Relaxed structures: Zr6CO2

In Zr6CO2, a fraction x of the Zr atoms was replaced by Hf. Every composition used one cell of 9 atoms with 6 of these sites, and the atoms and the lattice relaxed.

Zr6CO2 (P-31m), relaxed in vdW-DF3-opt1 (Quantum ESPRESSO):
{"group": "P-31m", "cell": {"a": 5.642, "c": 5.201}, "sites": [["C", "1a", 0, 0, 0], ["O", "2d", "1/3", "2/3", 0.5], ["Zr", "6k", 0, 0.3305, 0.2499]]}

Zr6CO2 (P-31m), relaxed in HSE06 (our DFT code):
{"group": "P-31m", "cell": {"a": 5.662, "c": 5.208}, "sites": [["C", "1a", 0, 0, 0], ["O", "2d", "1/3", "2/3", 0.5], ["Zr", "6k", 0, 0.33, 0.2495]]}

Zr6CO2 (P-31m), relaxed in vdW-DF2 (SIESTA):
{"group": "P-31m", "cell": {"a": 5.798, "c": 5.367}, "sites": [["C", "1a", 0, 0, 0], ["O", "2d", "1/3", "2/3", 0.5], ["Zr", "6k", 0, 0.3294, 0.2465]]}

Hf2Zr4CO2 (C2/m), relaxed in PBEsol (our DFT code):
{"group": "C2/m", "cell": {"a": 5.627, "b": 9.666, "c": 5.167, "beta": 90.46}, "sites": [["C", "2a", 0, 0, 0], ["Hf", "4i", 0.1674, 0.5, 0.7562], ["O", "4h", 0, 0.3373, 0.5], ["Zr", "8j", 0.1645, 0.1644, 0.7477]]}

Hf4Zr2CO2 (C2/m), relaxed in PBEsol (our DFT code):
{"group": "C2/m", "cell": {"a": 5.556, "b": 9.718, "c": 5.144, "beta": 90.4}, "sites": [["C", "2a", 0, 0, 0], ["Hf", "8j", 0.1656, 0.1655, 0.2454], ["O", "4h", 0, 0.3298, 0.5], ["Zr", "4i", 0.173, 0.5, 0.2545]]}

Hf4Zr2CO2 (C2/m), relaxed in vdW-DF3-opt1 (Quantum ESPRESSO):
{"group": "C2/m", "cell": {"a": 5.556, "b": 9.731, "c": 5.149, "beta": 90.49}, "sites": [["C", "2a", 0, 0, 0], ["Hf", "8j", 0.1659, 0.1655, 0.2454], ["O", "4h", 0, 0.3289, 0.5], ["Zr", "4i", 0.1733, 0.5, 0.2543]]}

Hf4Zr2CO2 (C2/m), relaxed in HSE06 (our DFT code):
{"group": "C2/m", "cell": {"a": 5.589, "b": 9.798, "c": 5.181, "beta": 90.28}, "sites": [["C", "2a", 0, 0, 0], ["Hf", "8j", 0.1656, 0.1654, 0.2444], ["O", "4h", 0, 0.33, 0.5], ["Zr", "4i", 0.1747, 0.5, 0.2541]]}

Hf4Zr2CO2 (C2/m), relaxed in vdW-DF2 (SIESTA):
{"group": "C2/m", "cell": {"a": 5.707, "b": 9.986, "c": 5.306, "beta": 90.25}, "sites": [["C", "2a", 0, 0, 0], ["Hf", "8j", 0.1654, 0.1644, 0.2407], ["O", "4h", 0, 0.3276, 0.5], ["Zr", "4i", 0.1733, 0.5, 0.252]]}

Hf5ZrCO2 (Cm), relaxed in PBEsol (our DFT code):
{"group": "Cm", "cell": {"a": 5.563, "b": 9.678, "c": 5.129, "beta": 90.2}, "sites": [["C", "2a", 0.0013, 0, 0.9986], ["Hf", "2a", 0.3273, 0, 0.7486], ["Hf", "4b", 0.1654, 0.1649, 0.2464], ["Hf", "4b", 0.3355, 0.3347, 0.7533], ["O", "4b", 0.4994, 0.1684, 0.5015], ["Zr", "2a", 0.1708, 0.5, 0.2502]]}

Hf6CO2 (P-31m), relaxed in vdW-DF3-opt1 (Quantum ESPRESSO):
{"group": "P-31m", "cell": {"a": 5.563, "c": 5.116}, "sites": [["C", "1a", 0, 0, 0], ["Hf", "6k", 0, 0.3294, 0.2476], ["O", "2d", "1/3", "2/3", 0.5]]}

Hf6CO2 (P-31m), relaxed in vdW-DF2 (SIESTA):
{"group": "P-31m", "cell": {"a": 5.71, "c": 5.272}, "sites": [["C", "1a", 0, 0, 0], ["Hf", "6k", 0, 0.3281, 0.2435], ["O", "2d", "1/3", "2/3", 0.5]]}
